Relaxed structures from a DFT study of CH4 adsorbed on bare θ-TaN(0001), ending in Ta

They can include metastable forms and reference structures, such as a clean host or a free molecule. Learned potentials proposed many of the starting structures, and made any amorphous part.

A slab (CH4N36Ta48), relaxed in r2SCAN+rVV10 with the first 36 atoms held:
89
Lattice="10.1499 0 0 -5.0749 8.79 0 0 0 26" pbc="T T F"
Ta 0 0 5
Ta 5.075 0 5
Ta 2.537 1.465 5
Ta 7.612 1.465 5
Ta 0 2.93 5
Ta 5.075 2.93 5
Ta -2.537 4.395 5
Ta 2.537 4.395 5
Ta 0 5.86 5
Ta 5.075 5.86 5
Ta -2.537 7.325 5
Ta 2.537 7.325 5
N 3.383 0 6.44
N 8.458 0 6.44
N 0.846 1.465 6.44
N 5.921 1.465 6.44
N -1.692 2.93 6.44
N 3.383 2.93 6.44
N 0.846 4.395 6.44
N 5.921 4.395 6.44
N -1.692 5.86 6.44
N 3.383 5.86 6.44
N -4.229 7.325 6.44
N 0.846 7.325 6.44
Ta 0 0 7.88
Ta 5.075 0 7.88
Ta 2.537 1.465 7.88
Ta 7.612 1.465 7.88
Ta 0 2.93 7.88
Ta 5.075 2.93 7.88
Ta -2.537 4.395 7.88
Ta 2.537 4.395 7.88
Ta 0 5.86 7.88
Ta 5.075 5.86 7.88
Ta -2.537 7.325 7.88
Ta 2.537 7.325 7.88
N 0.845 1.464 9.323
N 5.92 1.464 9.323
N -1.692 2.929 9.323
N 3.383 2.929 9.323
N 0.845 4.394 9.323
N 5.921 4.394 9.323
N -1.692 5.859 9.323
N 3.383 5.859 9.323
N -4.229 7.324 9.323
N 0.845 7.324 9.323
N -1.692 8.789 9.323
N 3.383 8.789 9.323
Ta 0 0 10.769
Ta 5.075 0 10.77
Ta 2.538 1.465 10.77
Ta 7.612 1.465 10.769
Ta 0 2.93 10.77
Ta 5.075 2.93 10.769
Ta -2.538 4.395 10.77
Ta 2.537 4.395 10.769
Ta 0 5.86 10.77
Ta 5.075 5.86 10.769
Ta -2.538 7.325 10.77
Ta 2.537 7.325 10.769
N 0.845 1.464 12.178
N 5.92 1.464 12.178
N 3.383 2.929 12.178
N 8.457 2.929 12.179
N 0.845 4.393 12.178
N 5.92 4.394 12.178
N -1.693 5.858 12.179
N 3.383 5.858 12.178
N 0.845 7.324 12.178
N 5.92 7.324 12.178
N -1.692 8.788 12.178
N 3.382 8.789 12.178
Ta 2.536 1.462 13.646
Ta 7.612 1.461 13.644
Ta -0.001 2.926 13.645
Ta 5.072 2.928 13.644
Ta 2.536 4.392 13.646
Ta -0.001 5.858 13.645
Ta 5.071 5.857 13.644
Ta -2.538 7.323 13.645
Ta 2.536 7.322 13.646
Ta -0.001 8.788 13.646
Ta 5.074 8.787 13.646
Ta 7.611 4.393 13.652
H -2.329 4.71 16.724
H 6.958 3.214 17.162
H 6.156 4.791 17.341
C 7.104 4.262 17.416
H 7.495 4.344 18.429

A slab (CH4N36Ta48), relaxed in r2SCAN+rVV10 with the first 36 atoms held:
89
Lattice="10.1499 0 0 -5.0749 8.79 0 0 0 26" pbc="T T F"
Ta 0 0 5
Ta 5.075 0 5
Ta 2.537 1.465 5
Ta 7.612 1.465 5
Ta 0 2.93 5
Ta 5.075 2.93 5
Ta -2.537 4.395 5
Ta 2.537 4.395 5
Ta 0 5.86 5
Ta 5.075 5.86 5
Ta -2.537 7.325 5
Ta 2.537 7.325 5
N 3.383 0 6.44
N 8.458 0 6.44
N 0.846 1.465 6.44
N 5.921 1.465 6.44
N -1.692 2.93 6.44
N 3.383 2.93 6.44
N 0.846 4.395 6.44
N 5.921 4.395 6.44
N -1.692 5.86 6.44
N 3.383 5.86 6.44
N -4.229 7.325 6.44
N 0.846 7.325 6.44
Ta 0 0 7.88
Ta 5.075 0 7.88
Ta 2.537 1.465 7.88
Ta 7.612 1.465 7.88
Ta 0 2.93 7.88
Ta 5.075 2.93 7.88
Ta -2.537 4.395 7.88
Ta 2.537 4.395 7.88
Ta 0 5.86 7.88
Ta 5.075 5.86 7.88
Ta -2.537 7.325 7.88
Ta 2.537 7.325 7.88
N 3.383 -0.001 9.323
N 0.845 1.464 9.323
N 5.92 1.464 9.323
N 3.383 2.929 9.323
N 8.458 2.929 9.323
N 0.845 4.394 9.323
N 5.921 4.394 9.323
N -1.692 5.859 9.323
N 3.383 5.859 9.323
N -4.229 7.324 9.323
N 0.845 7.324 9.323
N 3.383 8.789 9.323
Ta 0 0 10.769
Ta 5.075 0 10.769
Ta 2.538 1.465 10.77
Ta 7.612 1.465 10.769
Ta 0 2.93 10.769
Ta 5.075 2.93 10.769
Ta -2.537 4.395 10.77
Ta 2.538 4.395 10.769
Ta 0 5.86 10.769
Ta 5.075 5.86 10.769
Ta -2.538 7.325 10.769
Ta 2.538 7.325 10.77
N 0.845 1.464 12.178
N 5.92 1.464 12.178
N 3.383 2.929 12.178
N 8.457 2.929 12.179
N 0.845 4.394 12.178
N 5.921 4.394 12.179
N -1.693 5.858 12.178
N 3.383 5.859 12.178
N 0.845 7.323 12.178
N 5.92 7.324 12.178
N -1.692 8.789 12.178
N 3.382 8.789 12.178
Ta 2.536 1.462 13.646
Ta 7.612 1.462 13.644
Ta -0.001 2.925 13.644
Ta 5.073 2.928 13.645
Ta 2.536 4.392 13.645
Ta -0.001 5.858 13.644
Ta 5.072 5.857 13.645
Ta -2.538 7.323 13.644
Ta 2.536 7.322 13.646
Ta -0.001 8.788 13.646
Ta 5.073 8.787 13.646
Ta 7.611 4.392 13.652
H 7.212 4.445 16.795
H -1.292 3.838 17.098
H -1.659 5.565 17.318
C -2.048 4.553 17.418
H -2.318 4.361 18.455

A slab (CH4N36Ta48), relaxed in r2SCAN+rVV10 with the first 36 atoms held:
89
Lattice="10.1499 0 0 -5.0749 8.79 0 0 0 26" pbc="T T F"
Ta 0 0 5
Ta 5.075 0 5
Ta 2.537 1.465 5
Ta 7.612 1.465 5
Ta 0 2.93 5
Ta 5.075 2.93 5
Ta -2.537 4.395 5
Ta 2.537 4.395 5
Ta 0 5.86 5
Ta 5.075 5.86 5
Ta -2.537 7.325 5
Ta 2.537 7.325 5
N 3.383 0 6.44
N 8.458 0 6.44
N 0.846 1.465 6.44
N 5.921 1.465 6.44
N -1.692 2.93 6.44
N 3.383 2.93 6.44
N 0.846 4.395 6.44
N 5.921 4.395 6.44
N -1.692 5.86 6.44
N 3.383 5.86 6.44
N -4.229 7.325 6.44
N 0.846 7.325 6.44
Ta 0 0 7.88
Ta 5.075 0 7.88
Ta 2.537 1.465 7.88
Ta 7.612 1.465 7.88
Ta 0 2.93 7.88
Ta 5.075 2.93 7.88
Ta -2.537 4.395 7.88
Ta 2.537 4.395 7.88
Ta 0 5.86 7.88
Ta 5.075 5.86 7.88
Ta -2.537 7.325 7.88
Ta 2.537 7.325 7.88
N 3.383 -0.001 9.323
N 0.845 1.464 9.323
N 5.92 1.464 9.323
N -1.692 2.929 9.323
N 3.383 2.929 9.323
N 0.845 4.394 9.323
N 5.92 4.394 9.323
N -1.692 5.859 9.323
N 3.383 5.859 9.323
N 0.845 7.324 9.323
N 5.92 7.324 9.323
N 3.383 8.789 9.323
Ta 0 0 10.769
Ta 5.075 0 10.77
Ta 2.537 1.465 10.77
Ta 7.612 1.465 10.769
Ta 0 2.93 10.77
Ta 5.075 2.93 10.769
Ta -2.538 4.395 10.769
Ta 2.538 4.395 10.769
Ta 0 5.86 10.769
Ta 5.075 5.86 10.771
Ta -2.538 7.325 10.769
Ta 2.538 7.325 10.77
N 0.845 1.463 12.178
N 5.92 1.464 12.178
N 3.383 2.929 12.178
N 8.457 2.929 12.178
N 0.845 4.394 12.178
N 5.92 4.394 12.179
N -1.692 5.859 12.178
N 3.384 5.859 12.179
N 0.845 7.323 12.178
N 5.92 7.323 12.178
N -1.693 8.788 12.178
N 3.382 8.789 12.178
Ta 2.536 1.463 13.646
Ta 7.611 1.462 13.646
Ta -0.002 2.927 13.646
Ta 5.074 2.926 13.645
Ta 2.535 4.393 13.644
Ta 7.612 4.39 13.644
Ta -0.002 5.857 13.646
Ta -2.538 7.324 13.644
Ta 2.534 7.322 13.645
Ta -0.002 8.787 13.646
Ta 5.074 8.788 13.644
Ta 5.073 5.857 13.653
H 4.573 5.835 16.755
H 6.319 5.655 17.058
C 5.401 6.129 17.403
H 5.517 7.211 17.37
H 5.184 5.808 18.42

A slab (CH4N36Ta48), relaxed in r2SCAN+rVV10 with the first 36 atoms held:
89
Lattice="10.1499 0 0 -5.0749 8.79 0 0 0 26" pbc="T T F"
Ta 0 0 5
Ta 5.075 0 5
Ta 2.537 1.465 5
Ta 7.612 1.465 5
Ta 0 2.93 5
Ta 5.075 2.93 5
Ta -2.537 4.395 5
Ta 2.537 4.395 5
Ta 0 5.86 5
Ta 5.075 5.86 5
Ta -2.537 7.325 5
Ta 2.537 7.325 5
N 3.383 0 6.44
N 8.458 0 6.44
N 0.846 1.465 6.44
N 5.921 1.465 6.44
N -1.692 2.93 6.44
N 3.383 2.93 6.44
N 0.846 4.395 6.44
N 5.921 4.395 6.44
N -1.692 5.86 6.44
N 3.383 5.86 6.44
N -4.229 7.325 6.44
N 0.846 7.325 6.44
Ta 0 0 7.88
Ta 5.075 0 7.88
Ta 2.537 1.465 7.88
Ta 7.612 1.465 7.88
Ta 0 2.93 7.88
Ta 5.075 2.93 7.88
Ta -2.537 4.395 7.88
Ta 2.537 4.395 7.88
Ta 0 5.86 7.88
Ta 5.075 5.86 7.88
Ta -2.537 7.325 7.88
Ta 2.537 7.325 7.88
N 3.383 -0.001 9.323
N 0.845 1.464 9.323
N 5.92 1.464 9.323
N 3.383 2.929 9.323
N 8.457 2.929 9.323
N 0.845 4.394 9.323
N 5.921 4.394 9.323
N -1.692 5.859 9.323
N 3.383 5.859 9.323
N -4.229 7.324 9.323
N 0.845 7.324 9.323
N 3.383 8.789 9.323
Ta 0 0 10.769
Ta 5.075 0 10.769
Ta 2.537 1.465 10.769
Ta 7.612 1.465 10.769
Ta 0 2.93 10.769
Ta 5.075 2.93 10.769
Ta -2.538 4.395 10.771
Ta 2.538 4.395 10.769
Ta 0 5.86 10.769
Ta 5.075 5.86 10.769
Ta -2.538 7.325 10.769
Ta 2.537 7.325 10.769
N 0.845 1.464 12.178
N 5.92 1.464 12.178
N 3.382 2.929 12.178
N 8.457 2.929 12.179
N 0.845 4.394 12.178
N 5.921 4.394 12.179
N -1.693 5.858 12.179
N 3.383 5.858 12.178
N 0.845 7.324 12.178
N 5.92 7.324 12.178
N -1.692 8.788 12.178
N 3.382 8.789 12.178
Ta 2.536 1.462 13.646
Ta 7.612 1.461 13.644
Ta -0.001 2.925 13.644
Ta 5.072 2.928 13.644
Ta 2.536 4.392 13.645
Ta -0.001 5.859 13.644
Ta 5.071 5.857 13.644
Ta -2.538 7.324 13.644
Ta 2.536 7.322 13.646
Ta -0.001 8.788 13.646
Ta 5.073 8.787 13.646
Ta 7.611 4.392 13.654
H 7.022 4.404 16.681
H -1.38 4.235 16.99
C -2.319 4.625 17.382
H -2.24 5.703 17.511
H 7.608 4.149 18.336

A slab (CH4N36Ta48), relaxed in rev-vdW-DF2 with the first 36 atoms held:
89
Lattice="10.1844 0 0 -5.0922 8.8199 0 0 0 26.0884" pbc="T T F"
Ta 0 0 5.017
Ta 5.092 0 5.017
Ta 2.546 1.47 5.017
Ta 7.638 1.47 5.017
Ta 0 2.94 5.017
Ta 5.092 2.94 5.017
Ta -2.546 4.41 5.017
Ta 2.546 4.41 5.017
Ta 0 5.88 5.017
Ta 5.092 5.88 5.017
Ta -2.546 7.35 5.017
Ta 2.546 7.35 5.017
N 3.394 0 6.462
N 8.487 0 6.462
N 0.849 1.47 6.462
N 5.941 1.47 6.462
N -1.698 2.94 6.462
N 3.395 2.94 6.462
N 0.849 4.41 6.462
N 5.941 4.41 6.462
N -1.698 5.88 6.462
N 3.394 5.88 6.462
N -4.243 7.35 6.462
N 0.849 7.35 6.462
Ta 0 0 7.907
Ta 5.092 0 7.907
Ta 2.546 1.47 7.907
Ta 7.638 1.47 7.907
Ta 0 2.94 7.907
Ta 5.092 2.94 7.907
Ta -2.546 4.41 7.907
Ta 2.546 4.41 7.907
Ta 0 5.88 7.907
Ta 5.092 5.88 7.907
Ta -2.546 7.35 7.907
Ta 2.546 7.35 7.907
N 3.394 -0.001 9.355
N 8.486 -0.001 9.354
N 0.848 1.469 9.355
N 5.94 1.469 9.355
N -1.698 2.939 9.355
N 3.394 2.939 9.355
N 0.848 4.409 9.355
N 5.941 4.41 9.355
N -1.698 5.879 9.355
N 3.394 5.879 9.355
N -4.244 7.349 9.354
N 0.848 7.349 9.355
Ta 0 0 10.805
Ta 5.092 0 10.806
Ta 2.546 1.47 10.806
Ta 7.638 1.47 10.806
Ta 0 2.94 10.806
Ta 5.092 2.94 10.806
Ta -2.546 4.41 10.805
Ta 2.546 4.41 10.806
Ta 0 5.88 10.806
Ta 5.092 5.88 10.806
Ta -2.546 7.35 10.805
Ta 2.546 7.35 10.806
N 0.848 1.469 12.221
N 5.94 1.469 12.221
N 3.394 2.939 12.221
N 8.486 2.938 12.221
N 0.848 4.409 12.221
N 5.94 4.409 12.221
N -1.698 5.879 12.221
N 3.395 5.879 12.221
N 0.848 7.349 12.221
N 5.94 7.348 12.221
N -1.698 8.819 12.221
N 3.394 8.819 12.221
Ta 2.545 1.468 13.688
Ta 7.637 1.468 13.688
Ta -0.001 2.938 13.689
Ta 5.091 2.938 13.688
Ta 2.545 4.408 13.687
Ta 7.637 4.407 13.687
Ta -0.001 5.878 13.688
Ta 5.091 5.878 13.691
Ta -2.547 7.348 13.687
Ta 2.544 7.348 13.687
Ta -0.001 8.818 13.689
Ta 5.091 8.818 13.687
H 4.454 6.076 17.064
H 6.184 5.642 17.226
H 5.633 7.295 17.637
C 5.365 6.232 17.656
H 5.186 5.912 18.69

A slab (CH4N36Ta48), relaxed in vdW-DF2 with the first 36 atoms held:
89
Lattice="10.427 0 0 -5.2135 9.03 0 0 0 26.7098" pbc="T T F"
Ta 0 0 5.136
Ta 5.214 0 5.136
Ta 2.606 1.505 5.136
Ta 7.82 1.505 5.136
Ta 0 3.01 5.136
Ta 5.214 3.01 5.136
Ta -2.606 4.515 5.136
Ta 2.606 4.515 5.136
Ta 0 6.02 5.136
Ta 5.213 6.02 5.136
Ta -2.606 7.525 5.136
Ta 2.606 7.525 5.136
N 3.475 0 6.616
N 8.689 0 6.616
N 0.869 1.505 6.616
N 6.083 1.505 6.616
N -1.738 3.01 6.616
N 3.475 3.01 6.616
N 0.869 4.515 6.616
N 6.083 4.515 6.616
N -1.738 6.02 6.616
N 3.475 6.02 6.616
N -4.345 7.525 6.616
N 0.869 7.525 6.616
Ta 0 0 8.095
Ta 5.214 0 8.095
Ta 2.606 1.505 8.095
Ta 7.82 1.505 8.095
Ta 0 3.01 8.095
Ta 5.214 3.01 8.095
Ta -2.606 4.515 8.095
Ta 2.606 4.515 8.095
Ta 0 6.02 8.095
Ta 5.213 6.02 8.095
Ta -2.606 7.525 8.095
Ta 2.606 7.525 8.095
N 3.475 -0.001 9.577
N 8.689 -0.001 9.577
N 0.868 1.504 9.577
N 6.082 1.504 9.577
N -1.738 3.009 9.577
N 3.475 3.009 9.577
N 0.868 4.514 9.577
N 6.082 4.514 9.577
N -1.738 6.019 9.577
N 3.475 6.019 9.577
N -4.345 7.524 9.577
N 0.868 7.524 9.577
Ta 0 0 11.064
Ta 5.213 0 11.064
Ta 2.607 1.505 11.064
Ta 7.82 1.505 11.064
Ta 0 3.01 11.064
Ta 5.213 3.01 11.064
Ta -2.607 4.515 11.064
Ta 2.607 4.515 11.064
Ta 0 6.02 11.064
Ta 5.213 6.02 11.064
Ta -2.607 7.525 11.064
Ta 2.607 7.525 11.064
N 0.868 1.503 12.503
N 6.081 1.503 12.503
N 3.475 3.008 12.503
N 8.688 3.008 12.503
N 0.868 4.513 12.503
N 6.081 4.514 12.503
N -1.739 6.018 12.503
N 3.475 6.018 12.503
N 0.868 7.523 12.503
N 6.081 7.523 12.502
N -1.739 9.028 12.503
N 3.475 9.028 12.503
Ta 2.605 1.502 14.022
Ta 7.819 1.502 14.022
Ta -0.002 3.007 14.022
Ta 5.212 3.007 14.022
Ta 2.605 4.512 14.021
Ta 7.818 4.512 14.021
Ta -0.002 6.017 14.022
Ta 5.212 6.017 14.022
Ta -2.609 7.522 14.021
Ta 2.604 7.522 14.021
Ta -0.002 9.027 14.022
Ta 5.212 9.027 14.021
H 5.845 6.078 17.747
H 4.095 6.396 17.79
H 5.248 7.734 18.003
C 5.061 6.68 18.208
H 5.057 6.511 19.284
